Relaxed structures from a DFT study of AlH3Cl adsorbed on Al/Co-terminated CoAl(110)

They can include metastable forms and reference structures, such as a clean host or a free molecule. Learned potentials proposed many of the starting structures, and made any amorphous part.

A slab (Al33ClCo32H3), relaxed in rev-vdW-DF2 with the first 32 atoms held:
69
Lattice="9.8332 0 0 -3.2777 9.2708 0 0 0 22.5" pbc="T T F"
Al 0 0 6
Co 2.458 0 6
Al 4.917 0 6
Co 7.375 0 6
Co -0.819 2.318 6
Al 1.639 2.318 6
Co 4.097 2.318 6
Al 6.555 2.318 6
Al -1.639 4.635 6
Co 0.819 4.635 6
Al 3.278 4.635 6
Co 5.736 4.635 6
Co -2.458 6.953 6
Al 0 6.953 6
Co 2.458 6.953 6
Al 4.917 6.953 6
Co 0.819 1.159 8.007
Al 3.278 1.159 8.007
Co 5.736 1.159 8.007
Al 8.194 1.159 8.007
Al 0 3.477 8.007
Co 2.458 3.477 8.007
Al 4.917 3.477 8.007
Co 7.375 3.477 8.007
Co -0.819 5.794 8.007
Al 1.639 5.794 8.007
Co 4.097 5.794 8.007
Al 6.555 5.794 8.007
Al -1.639 8.112 8.007
Co 0.819 8.112 8.007
Al 3.278 8.112 8.007
Co 5.736 8.112 8.007
Co 2.456 0.006 9.993
Al 4.922 0.003 9.997
Co -0.811 2.313 9.996
Al 1.635 2.312 10.018
Co 4.083 2.326 10.005
Al 6.561 2.314 10.013
Co 0.837 4.637 10.026
Al 3.276 4.637 10.038
Co 5.723 4.646 10.005
Al 8.193 4.63 9.997
Co 2.463 6.936 10.026
Al -0.007 6.958 10.012
Al 4.92 6.958 10.018
Co 7.368 6.954 9.993
Al -3.275 9.269 10.019
Co 4.105 9.265 9.995
Co 0.827 1.143 11.944
Co 5.751 1.13 11.929
Co 7.406 3.472 11.929
Co -0.853 5.773 11.909
Co 5.754 8.11 11.944
Co 0.828 8.15 11.91
Co 2.485 3.432 12.029
Co 4.149 5.783 12.029
Al 3.307 1.152 12.134
Al 8.198 1.156 12.14
Al 4.976 3.434 12.092
Al 0.009 3.482 12.106
Al 6.572 5.769 12.134
Al -1.621 8.099 12.127
Al 3.275 8.101 12.105
Al 1.553 5.854 12.2
H 2.025 3.202 13.474
H 4.204 6.301 13.472
Al 3.123 4.744 13.948
H 1.718 5.738 14.021
Cl 3.841 4.236 15.867

A slab (Al33ClCo32H3), relaxed in rev-vdW-DF2 with the first 32 atoms held:
69
Lattice="9.8332 0 0 -3.2777 9.2708 0 0 0 22.5" pbc="T T F"
Al 0 0 6
Co 2.458 0 6
Al 4.917 0 6
Co 7.375 0 6
Co -0.819 2.318 6
Al 1.639 2.318 6
Co 4.097 2.318 6
Al 6.555 2.318 6
Al -1.639 4.635 6
Co 0.819 4.635 6
Al 3.278 4.635 6
Co 5.736 4.635 6
Co -2.458 6.953 6
Al 0 6.953 6
Co 2.458 6.953 6
Al 4.917 6.953 6
Co 0.819 1.159 8.007
Al 3.278 1.159 8.007
Co 5.736 1.159 8.007
Al 8.194 1.159 8.007
Al 0 3.477 8.007
Co 2.458 3.477 8.007
Al 4.917 3.477 8.007
Co 7.375 3.477 8.007
Co -0.819 5.794 8.007
Al 1.639 5.794 8.007
Co 4.097 5.794 8.007
Al 6.555 5.794 8.007
Al -1.639 8.112 8.007
Co 0.819 8.112 8.007
Al 3.278 8.112 8.007
Co 5.736 8.112 8.007
Co 7.358 0.009 10.001
Al 1.637 2.312 9.998
Co 4.114 2.314 10.023
Al 6.554 2.319 10.038
Co 9.001 2.33 9.999
Al -1.636 4.639 10.026
Co 0.814 4.635 9.993
Al 3.274 4.638 10.014
Co 5.745 4.622 10.022
Co -2.451 6.948 9.994
Al 0.002 6.951 10.019
Co 2.457 6.959 9.993
Al 4.922 6.958 9.998
Al -3.271 9.267 10.011
Co -0.811 9.266 9.995
Al 1.637 9.268 10.029
Co 0.845 1.159 11.928
Co 2.423 3.456 11.911
Co -0.805 5.799 11.947
Co 4.104 5.836 11.911
Co 0.819 8.095 11.947
Co 5.744 8.09 11.928
Co 5.748 1.15 12.057
Al 8.252 1.12 12.061
Al 3.279 1.158 12.111
Al 0.003 3.455 12.127
Co 7.394 3.474 12.052
Al 1.653 5.785 12.125
Al 6.557 5.796 12.109
Al -1.643 8.115 12.147
Al 3.298 8.119 12.128
Al 4.854 3.523 12.176
H 5.42 0.841 13.52
H 7.603 3.892 13.509
Al 6.549 2.337 14.058
Cl 4.788 3.598 14.725
H 7.33 1.778 15.319
